Relaxed structures from a DFT study of P on N's site at the threading mixed (a+c) dislocation in GaN (P63mc)

They can include metastable forms and reference structures, such as a clean host or a free molecule. Learned potentials proposed many of the starting structures, and made any amorphous part.

The host after the guest has left (336 Ga and 336 N atoms), relaxed in r2SCAN:
672
Lattice="19.2073 -19.3712 2.4399 18.9034 19.3712 -3.2153 0 0 10.3674" pbc="T T T"
N 21.725 9.213 -1.755
N 17.015 11.979 -1.802
N 23.36 11.992 -1.761
N 20.206 11.98 -1.705
Ga 13.7 10.177 -1.588
N 21.972 14.761 -1.577
Ga 28.045 7.448 -1.498
N 15.713 14.811 -1.526
N 18.824 14.769 -1.549
Ga 26.459 10.162 -1.356
N 20.672 17.54 -1.343
N 17.509 17.574 -1.274
Ga 24.919 7.423 -1.193
Ga 16.919 10.108 -1.245
Ga 23.313 10.156 -1.156
Ga 15.437 12.934 -1.199
Ga 24.957 12.916 -1.157
Ga 26.622 4.715 -1.128
Ga 18.556 7.347 -1.133
Ga 21.764 7.387 -1.077
Ga 20.134 10.129 -1.116
Ga 18.624 12.897 -1.051
Ga 21.806 12.906 -1.04
Ga 20.333 4.614 -0.923
Ga 23.508 4.649 -0.948
Ga 20.429 15.674 -0.85
Ga 28.6 2.085 -0.797
Ga 17.288 15.696 -0.806
Ga 22.287 1.87 -0.664
Ga 25.444 1.924 -0.727
Ga 19.129 1.829 -0.647
Ga 19.133 18.459 -0.6
Ga 30.34 -0.52 -0.469
Ga 35.375 0.988 -0.5
Ga 32.226 1.254 -0.522
Ga 27.3 -0.767 -0.419
N 7.086 4.645 -0.282
N 32.575 4.778 -0.343
Ga 12.85 0.547 -0.133
Ga 34.178 3.785 -0.057
N 10.359 4.584 -0.123
N 8.862 7.398 -0.1
N 32.104 -4.074 -0.042
Ga 29.201 -3.363 -0.031
Ga 9.891 0.849 0.037
N 10.531 10.204 0.006
Ga 3.591 0.925 0.102
Ga 6.749 0.919 0.063
N 12.123 7.33 0.19
Ga 16.775 -3.797 0.3
Ga 5.454 3.701 0.279
Ga 8.662 3.672 0.331
N 29.556 4.799 0.279
N 13.722 4.415 0.392
Ga 7.212 6.475 0.434
N 27.983 7.471 0.442
N 13.744 10.164 0.39
Ga 11.931 3.583 0.55
Ga 31.496 -6.142 0.569
Ga 10.431 6.423 0.615
N 15.337 7.284 0.584
N 26.412 10.185 0.588
N 12.201 -4.774 0.729
Ga 31.189 4.087 0.74
N 16.936 10.123 0.723
Ga 15.392 -6.587 0.829
N 26.597 4.689 0.814
N 18.573 7.332 0.83
N 24.897 7.418 0.752
Ga 12.085 9.212 0.819
N 20.129 10.137 0.841
N 23.289 10.168 0.794
N 24.908 12.949 0.792
N 15.424 12.968 0.769
N 10.646 -7.44 0.894
N 17.127 4.509 0.916
Ga 29.608 6.606 0.896
N 21.765 7.377 0.877
N 18.603 12.921 0.911
N 21.771 12.932 0.913
N 20.36 4.585 1.037
N 23.52 4.626 1.003
Ga 13.677 6.296 1.002
Ga 13.759 12.012 1.045
Ga 13.843 -9.272 1.08
Ga 28.023 9.274 1.073
N 17.191 15.732 1.149
N 20.363 15.711 1.106
Ga 13.841 -4.059 1.184
N 25.482 1.883 1.231
N 28.654 2.006 1.154
Ga 15.293 9.167 1.19
N 7.562 -7.389 1.254
Ga 12.277 -6.584 1.34
N 9.236 -4.667 1.281
N 33.577 -1.605 1.267
N 16.003 1.645 1.335
N 19.156 1.786 1.312
N 22.318 1.839 1.292
Ga 26.506 6.532 1.32
Ga 33.339 -3.516 1.443
N 32.263 1.314 1.418
Ga 28.197 3.834 1.41
Ga 16.957 6.401 1.401
Ga 18.524 9.197 1.428
Ga 24.888 9.248 1.357
Ga 16.971 11.973 1.427
N 19.073 18.498 1.353
Ga 10.696 -9.241 1.511
N 6.186 -4.608 1.526
N 27.334 -0.826 1.523
N 30.326 -0.532 1.454
N 35.397 1.035 1.457
Ga 23.375 6.481 1.521
Ga 21.728 9.224 1.476
Ga 20.184 11.974 1.522
Ga 23.359 11.991 1.474
N 11.206 -1.984 1.566
N 21.052 -0.959 1.617
N 24.205 -0.915 1.56
Ga 15.598 3.518 1.571
Ga 20.194 6.451 1.55
Ga 15.521 14.805 1.62
N 8.074 -1.848 1.703
N 14.755 -1.361 1.691
N 17.884 -1.051 1.698
Ga 18.805 3.657 1.729
Ga 25.133 3.739 1.667
Ga 18.762 14.741 1.686
Ga 21.939 14.747 1.656
Ga 9.173 -6.504 1.794
N 26.144 -3.664 1.835
N 29.344 -3.515 1.838
N 4.924 -1.829 1.804
N 12.83 0.575 1.796
Ga 21.992 3.701 1.751
Ga 10.838 -3.82 1.857
N 22.976 -3.706 1.868
Ga 35.209 -0.833 1.947
Ga 27.142 1.048 1.949
N 34.147 3.859 1.876
Ga 20.638 17.518 1.885
N 19.84 -3.746 1.98
Ga 32.13 -0.603 2.029
N 6.772 0.943 2.017
N 9.906 0.887 1.988
Ga 20.79 0.915 2.044
Ga 23.952 0.956 1.998
Ga 17.476 17.541 1.953
N 23.077 -14.722 2.142
N 21.603 -6.489 2.142
N 24.794 -6.464 2.082
Ga 17.658 0.836 2.082
N 3.615 0.946 2.056
Ga 30.374 1.47 2.051
N 19.91 -14.719 2.232
N 24.826 -11.969 2.231
N 23.259 -9.229 2.221
N 28.041 -6.416 2.172
N 16.753 -3.879 2.235
Ga 7.786 -3.705 2.157
Ga 29.012 -1.656 2.236
Ga 14.651 0.583 2.237
Ga 33.869 2.008 2.217
N 5.475 3.719 2.236
N 21.629 -11.981 2.27
N 20.085 -9.25 2.344
N 26.478 -9.203 2.251
Ga 4.668 -3.688 2.3
Ga 22.682 -1.836 2.319
Ga 25.84 -1.785 2.272
N 8.693 3.702 2.293
N 16.791 -14.659 2.435
N 18.474 -11.971 2.448
N 18.46 -6.539 2.351
Ga 19.53 -1.881 2.403
Ga 12.877 -1.394 2.401
Ga 9.717 -0.997 2.395
N 7.222 6.477 2.393
Ga 16.378 -2.033 2.516
Ga 6.543 -0.925 2.481
N 11.968 3.603 2.509
Ga 19.638 -18.444 2.615
N 16.932 -9.259 2.62
N 31.408 -6.292 2.571
Ga 21.451 -4.624 2.636
Ga 24.602 -4.589 2.563
Ga 27.834 -4.505 2.554
Ga 3.382 -0.918 2.55
N 31.065 3.755 2.552
N 10.464 6.43 2.582
Ga 11.569 1.708 2.712
Ga 8.397 1.824 2.735
Ga 5.23 1.854 2.742
Ga 21.489 -15.679 2.764
N 15.336 -11.939 2.773
Ga 23.22 -7.374 2.786
Ga 26.426 -7.329 2.798
N 15.333 -6.559 2.767
Ga 18.366 -4.685 2.832
Ga 2.069 1.852 2.794
N 29.545 6.538 2.834
N 12.116 9.189 2.796
Ga 18.351 -15.669 2.899
Ga 23.225 -12.904 2.853
Ga 21.69 -10.153 2.92
Ga 24.869 -10.124 2.869
Ga 20.075 -7.412 2.924
Ga 7.102 4.612 2.941
Ga 32.674 4.678 2.906
Ga 20.065 -12.916 2.961
Ga 28.085 -10.106 2.967
N 13.785 -9.241 3.02
Ga 29.688 -7.264 2.976
N 13.721 -3.773 3.001
N 13.74 6.3 2.981
N 27.973 9.242 3.013
N 13.727 12.043 3.009
Ga 18.547 -10.164 3.12
Ga 10.364 4.536 3.09
Ga 8.836 7.361 3.12
Ga 16.941 -12.885 3.207
N 12.206 -11.897 3.216
Ga 16.96 -7.442 3.227
N 15.319 9.171 3.163
Ga 10.44 10.124 3.236
N 12.214 -6.525 3.279
Ga 15.308 -4.721 3.321
N 26.451 6.485 3.263
N 24.858 9.231 3.303
N 33.178 -3.567 3.427
N 28.101 3.734 3.35
N 16.983 6.384 3.367
Ga 12.081 7.298 3.401
N 18.533 9.202 3.389
N 21.719 9.217 3.429
N 16.965 12.01 3.391
N 23.352 11.995 3.424
Ga 15.411 -10.145 3.458
N 10.639 -9.207 3.452
Ga 31.569 -4.603 3.495
N 15.537 3.526 3.51
Ga 29.696 4.744 3.524
N 20.183 6.431 3.507
N 23.341 6.45 3.472
N 20.187 11.988 3.48
Ga 13.833 -12.803 3.619
N 25.069 3.684 3.613
Ga 13.756 4.423 3.628
Ga 13.683 10.153 3.612
N 18.772 14.773 3.642
N 21.953 14.764 3.608
N 15.495 14.906 3.624
Ga 13.837 -7.446 3.674
N 9.111 -6.461 3.738
N 18.764 3.626 3.687
N 21.943 3.66 3.705
Ga 28.043 7.448 3.686
N 10.739 -3.734 3.792
Ga 15.299 7.293 3.797
Ga 26.457 10.162 3.828
N 20.665 17.54 3.839
Ga 12.267 -10.109 3.882
N 35.125 -0.836 3.899
N 27.079 0.984 3.908
Ga 16.901 10.124 3.939
N 17.501 17.578 3.906
Ga 12.351 -4.726 3.975
N 32.115 -0.636 3.971
N 17.609 0.794 4.031
N 20.736 0.867 3.997
N 23.89 0.906 3.954
N 30.304 1.315 3.989
Ga 18.551 7.354 4.05
Ga 24.918 7.423 3.99
Ga 23.31 10.158 4.028
Ga 24.953 12.916 4.027
Ga 15.362 12.992 3.961
Ga 10.713 -7.417 4.139
N 7.714 -3.654 4.102
Ga 17.081 4.561 4.13
Ga 26.622 4.712 4.056
Ga 21.762 7.389 4.107
Ga 20.127 10.134 4.068
Ga 18.598 12.902 4.14
Ga 21.795 12.907 4.144
N 25.777 -1.839 4.228
N 28.931 -1.749 4.19
N 14.612 0.555 4.17
N 33.852 2.07 4.165
Ga 23.508 4.649 4.236
N 4.605 -3.646 4.251
N 22.622 -1.887 4.273
N 12.821 -1.317 4.336
Ga 20.332 4.617 4.261
Ga 17.2 15.702 4.339
Ga 20.402 15.676 4.332
N 19.474 -1.936 4.357
N 6.48 -0.877 4.436
N 9.655 -0.943 4.354
Ga 28.602 2.072 4.387
Ga 7.587 -7.387 4.496
Ga 9.265 -4.69 4.526
N 24.524 -4.636 4.518
N 27.676 -4.593 4.511
N 16.372 -2.113 4.466
Ga 33.492 -1.79 4.487
N 3.323 -0.876 4.503
Ga 19.128 1.83 4.537
Ga 22.286 1.871 4.519
Ga 25.445 1.917 4.456
N 19.659 -18.417 4.57
N 21.38 -4.671 4.585
Ga 15.979 1.722 4.558
Ga 19.127 18.456 4.586
N 21.502 -15.66 4.717
N 23.179 -7.4 4.74
Ga 30.311 -0.558 4.713
Ga 35.358 0.969 4.679
Ga 32.218 1.221 4.66
N 11.504 1.796 4.67
N 2.015 1.891 4.747
N 5.183 1.896 4.696
N 8.355 1.874 4.691
N 18.353 -15.64 4.848
N 23.227 -12.895 4.806
N 24.858 -10.134 4.825
N 26.392 -7.369 4.759
N 18.278 -4.746 4.776
Ga 6.174 -4.622 4.764
Ga 11.153 -2.068 4.801
Ga 21.025 -0.92 4.844
Ga 24.174 -0.881 4.789
Ga 27.302 -0.8 4.752
N 32.578 4.778 4.84
N 20.052 -12.904 4.91
N 21.666 -10.158 4.871
N 28.072 -10.155 4.933
N 20.018 -7.438 4.871
N 29.612 -7.428 4.939
Ga 8.041 -1.879 4.931
Ga 14.724 -1.279 4.93
Ga 17.862 -0.99 4.92
N 7.085 4.643 4.903
Ga 4.893 -1.849 5.034
N 16.907 -12.868 5.148
N 18.506 -10.168 5.064
N 30.725 -4.704 5.119
Ga 22.935 -3.676 5.099
Ga 26.072 -3.638 5.061
Ga 29.157 -3.537 5.076
Ga 12.85 0.547 5.051
Ga 34.173 3.773 5.124
N 10.36 4.585 5.062
N 8.857 7.394 5.089
N 16.884 -7.477 5.17
Ga 19.82 -3.708 5.215
Ga 9.891 0.849 5.222
Ga 6.748 0.919 5.247
N 10.502 10.201 5.214
Ga 18.126 -17.496 5.338
Ga 24.761 -6.441 5.307
N 15.183 -4.815 5.258
Ga 3.589 0.925 5.286
Ga 23.113 -14.75 5.372
N 15.351 -10.167 5.399
Ga 21.595 -6.465 5.374
Ga 27.976 -6.402 5.372
N 12.123 7.336 5.375
Ga 19.963 -14.752 5.467
Ga 21.657 -11.992 5.504
Ga 24.832 -11.981 5.458
Ga 23.259 -9.221 5.451
Ga 26.452 -9.206 5.472
Ga 16.77 -3.797 5.484
Ga 5.453 3.701 5.464
Ga 8.663 3.673 5.515
N 29.554 4.802 5.461
N 13.762 -12.851 5.559
Ga 20.108 -9.242 5.582
N 13.759 -7.484 5.614
Ga 18.477 -6.512 5.593
N 13.724 4.418 5.578
Ga 7.21 6.473 5.622
N 27.982 7.472 5.626
N 13.726 10.214 5.581
Ga 16.864 -14.709 5.677
Ga 18.524 -11.989 5.688
Ga 31.157 -6.564 5.745
Ga 11.932 3.585 5.735
N 12.202 -10.141 5.821
Ga 10.431 6.426 5.799
N 15.331 7.298 5.769
N 26.412 10.185 5.772
Ga 16.977 -9.27 5.862
N 12.198 -4.773 5.913
Ga 31.19 4.095 5.919
N 24.896 7.419 5.936
N 16.93 10.129 5.902
N 15.408 13.005 5.928
Ga 15.399 -11.976 6.015
Ga 15.389 -6.588 6.013
N 26.596 4.69 5.997
N 18.57 7.336 6.012
Ga 12.081 9.227 6.002
N 20.126 10.138 6.025
N 23.287 10.168 5.977
N 24.907 12.949 5.976
N 10.644 -7.439 6.078
N 17.124 4.514 6.1
Ga 29.607 6.608 6.08
N 21.763 7.378 6.06
N 18.594 12.924 6.098
N 21.769 12.932 6.097
N 20.358 4.586 6.22
N 23.519 4.627 6.186
Ga 13.676 6.302 6.187
Ga 13.681 12.122 6.205
Ga 13.842 -9.272 6.264
N 28.656 2.008 6.338
Ga 28.023 9.274 6.257
N 17.201 15.745 6.3
N 20.371 15.714 6.285
N 7.559 -7.388 6.438
Ga 13.839 -4.059 6.369
N 25.479 1.886 6.413
Ga 15.278 9.192 6.373
Ga 12.273 -11.936 6.46
Ga 12.275 -6.584 6.524
N 9.233 -4.666 6.465
N 33.558 -1.698 6.484
N 16.002 1.647 6.519
N 19.155 1.787 6.495
N 22.316 1.84 6.476
Ga 26.505 6.532 6.503
Ga 24.887 9.248 6.54
N 19.081 18.501 6.539
N 30.318 -0.539 6.634
N 35.388 1.035 6.633
N 32.264 1.309 6.596
Ga 28.197 3.836 6.591
Ga 16.953 6.408 6.584
Ga 18.52 9.2 6.61
Ga 16.95 11.975 6.596
Ga 10.694 -9.241 6.694
N 6.178 -4.607 6.711
N 24.198 -0.914 6.743
N 27.318 -0.821 6.7
Ga 20.192 6.453 6.733
Ga 23.373 6.482 6.705
Ga 21.727 9.225 6.66
Ga 20.179 11.975 6.706
Ga 23.357 11.991 6.657
N 11.204 -1.983 6.75
N 21.048 -0.958 6.8
Ga 15.595 3.521 6.754
Ga 21.943 14.747 6.837
N 8.072 -1.847 6.887
N 14.753 -1.36 6.875
N 17.882 -1.051 6.881
Ga 18.803 3.659 6.912
Ga 21.991 3.702 6.934
Ga 25.131 3.74 6.85
Ga 15.623 14.77 6.899
Ga 18.771 14.75 6.857
Ga 9.171 -6.504 6.978
Ga 10.835 -3.819 7.041
N 26.117 -3.661 7.024
N 29.2 -3.485 7.031
N 4.92 -1.829 6.988
N 12.83 0.577 6.98
Ga 30.984 -4.296 7.103
N 22.964 -3.705 7.053
Ga 33.178 -3.509 7.102
Ga 35.2 -0.834 7.11
Ga 27.138 1.054 7.126
N 34.147 3.857 7.057
Ga 17.482 17.546 7.133
Ga 20.643 17.519 7.069
N 19.835 -3.746 7.165
Ga 32.125 -0.599 7.198
N 3.614 0.947 7.24
N 6.772 0.946 7.201
N 9.905 0.89 7.172
Ga 20.789 0.916 7.228
Ga 23.95 0.958 7.182
Ga 30.379 1.484 7.237
N 18.063 -17.461 7.29
N 23.076 -14.724 7.326
N 21.598 -6.49 7.327
N 24.781 -6.464 7.267
N 28.013 -6.404 7.345
Ga 7.782 -3.705 7.34
Ga 17.657 0.837 7.266
N 19.907 -14.723 7.416
N 24.824 -11.972 7.416
N 23.255 -9.231 7.406
N 26.472 -9.207 7.435
N 16.75 -3.879 7.42
Ga 28.976 -1.617 7.414
Ga 14.651 0.584 7.421
Ga 33.868 2.007 7.402
N 5.48 3.726 7.421
N 21.627 -11.984 7.455
N 20.082 -9.251 7.529
N 18.457 -6.539 7.536
Ga 4.657 -3.688 7.483
Ga 22.677 -1.835 7.503
Ga 25.829 -1.781 7.455
N 8.695 3.709 7.478
N 16.787 -14.665 7.619
N 18.472 -11.973 7.633
Ga 19.528 -1.88 7.587
Ga 12.876 -1.391 7.585
Ga 9.715 -0.995 7.579
N 7.239 6.5 7.581
N 31.247 -6.306 7.683
Ga 24.584 -4.589 7.747
Ga 16.376 -2.033 7.7
Ga 3.378 -0.918 7.733
Ga 6.54 -0.924 7.664
N 11.967 3.609 7.694
N 31.066 3.756 7.729
Ga 19.633 -18.447 7.8
N 16.931 -9.26 7.804
Ga 21.445 -4.625 7.821
Ga 27.763 -4.514 7.771
N 10.471 6.445 7.766
Ga 21.486 -15.68 7.949
Ga 11.568 1.712 7.896
Ga 8.396 1.828 7.919
Ga 5.23 1.858 7.925
Ga 23.224 -12.906 8.037
N 15.337 -11.94 7.957
Ga 23.214 -7.376 7.97
Ga 26.417 -7.331 7.977
N 15.332 -6.56 7.951
Ga 18.363 -4.685 8.016
Ga 2.068 1.853 7.977
N 29.548 6.538 8.018
N 12.137 9.216 7.974
Ga 18.347 -15.676 8.083
Ga 20.063 -12.919 8.145
Ga 21.688 -10.155 8.105
Ga 24.865 -10.125 8.053
Ga 20.072 -7.414 8.108
Ga 7.109 4.626 8.125
Ga 32.675 4.677 8.09
Ga 28.075 -10.11 8.166
N 13.786 -9.242 8.203
Ga 29.662 -7.251 8.216
N 13.721 -3.774 8.186
N 13.739 6.308 8.165
N 27.975 9.242 8.197
N 13.82 12.061 8.202
Ga 18.546 -10.166 8.303
Ga 10.365 4.547 8.274
Ga 8.859 7.402 8.304
N 15.33 9.172 8.345
Ga 16.939 -12.89 8.391
N 12.207 -11.898 8.4
Ga 16.959 -7.443 8.411
N 26.452 6.487 8.447
Ga 10.521 10.244 8.412
N 12.214 -6.526 8.463
Ga 15.307 -4.722 8.505
N 28.101 3.742 8.531
N 24.861 9.231 8.486
Ga 15.411 -10.146 8.642
N 10.639 -9.208 8.635
N 16.985 6.383 8.55
Ga 12.084 7.318 8.583
N 18.546 9.19 8.571
N 15.535 3.528 8.693
Ga 29.699 4.745 8.708
N 20.187 6.427 8.69
N 23.343 6.449 8.655
Ga 13.834 -12.803 8.803
N 25.069 3.687 8.797
Ga 13.754 4.428 8.81
Ga 13.837 -7.447 8.858
N 9.111 -6.462 8.921
N 18.764 3.626 8.871
N 21.944 3.659 8.888
N 10.739 -3.734 8.976
Ga 15.302 7.296 8.977
Ga 12.267 -10.109 9.065
N 35.161 -0.797 9.06
N 32.127 -0.583 9.127
N 23.893 0.906 9.138
N 27.078 0.998 9.086
Ga 12.351 -4.726 9.159
N 33.215 -3.564 9.249
N 17.61 0.794 9.215
N 20.738 0.866 9.181
N 30.309 1.349 9.176
Ga 10.712 -7.417 9.323
N 7.715 -3.654 9.285
Ga 17.08 4.56 9.312
N 4.607 -3.646 9.433
N 25.795 -1.83 9.413
N 28.946 -1.679 9.368
N 14.613 0.554 9.353
N 33.866 2.085 9.352
N 19.478 -1.936 9.541
N 22.63 -1.887 9.457
N 12.821 -1.318 9.519
N 9.655 -0.943 9.538
N 16.374 -2.113 9.649
N 6.482 -0.877 9.619
Ga 7.587 -7.387 9.679
Ga 9.265 -4.69 9.709
N 24.567 -4.626 9.704
N 27.808 -4.541 9.729
Ga 33.533 -1.658 9.711
N 3.326 -0.875 9.687
Ga 15.979 1.723 9.741
N 19.655 -18.419 9.754
N 21.397 -4.669 9.771
N 21.504 -15.658 9.901
N 23.198 -7.392 9.925
N 26.445 -7.333 9.945
Ga 6.176 -4.622 9.947
N 11.504 1.796 9.853
N 2.019 1.893 9.93
N 5.185 1.897 9.879
N 8.356 1.874 9.874
N 18.353 -15.641 10.031
N 23.234 -12.888 9.991
N 24.877 -10.118 10.011
N 18.285 -4.745 9.96
Ga 11.153 -2.069 9.984
Ga 21.03 -0.921 10.029
Ga 24.181 -0.88 9.975
N 20.055 -12.903 10.094
N 21.674 -10.154 10.055
N 28.123 -10.084 10.131
N 20.026 -7.435 10.055
Ga 8.042 -1.879 10.114
Ga 14.726 -1.279 10.113
Ga 17.864 -0.99 10.104
N 18.509 -10.167 10.248
N 29.791 -7.193 10.195
Ga 4.895 -1.85 10.217
N 16.909 -12.868 10.332
Ga 22.956 -3.675 10.284
Ga 26.113 -3.62 10.254
N 16.888 -7.476 10.353
N 15.187 -4.815 10.442
Ga 19.829 -3.708 10.399
Ga 18.122 -17.498 10.518
Ga 24.787 -6.434 10.492
Ga 23.116 -14.745 10.556
Ga 24.841 -11.97 10.642
N 15.353 -10.167 10.583
Ga 23.269 -9.215 10.635
Ga 21.606 -6.464 10.558
Ga 28.041 -6.361 10.581
Ga 19.963 -14.752 10.65
N 13.763 -12.852 10.743
Ga 21.661 -11.989 10.688
Ga 26.475 -9.179 10.659
Ga 20.113 -9.24 10.765
N 13.761 -7.484 10.797
Ga 18.482 -6.511 10.776
Ga 16.863 -14.709 10.859
Ga 18.526 -11.988 10.872
N 12.204 -10.141 11.004
Ga 16.98 -9.27 11.046
Ga 15.401 -11.976 11.199
Ga 12.275 -11.935 11.643
N 18.074 -17.449 12.471
